Relaxed crystal structures

CuI (F-43m), relaxed in HSEsol:
{"group": "F-43m", "cell": {"a": 5.992}, "sites": [["Cu", "4a", 0, 0, 0], ["I", "4c", 0.25, 0.25, 0.25]]}

CoN (F-43m), relaxed in r2SCAN+rVV10:
{"group": "F-43m", "cell": {"a": 4.238}, "sites": [["Co", "4a", 0, 0, 0], ["N", "4c", 0.25, 0.25, 0.25]]}

CuI (C2/m), relaxed in r2SCAN+rVV10:
{"group": "C2/m", "cell": {"a": 15.411, "b": 4.059, "c": 7.487, "beta": 109.89}, "sites": [["Cu", "4i", 0.0332, 0, 0.368], ["Cu", "4i", 0.4193, 0, 0.3828], ["I", "4i", 0.1392, 0, 0.8444], ["I", "4i", 0.3725, 0, 0.6834]]}
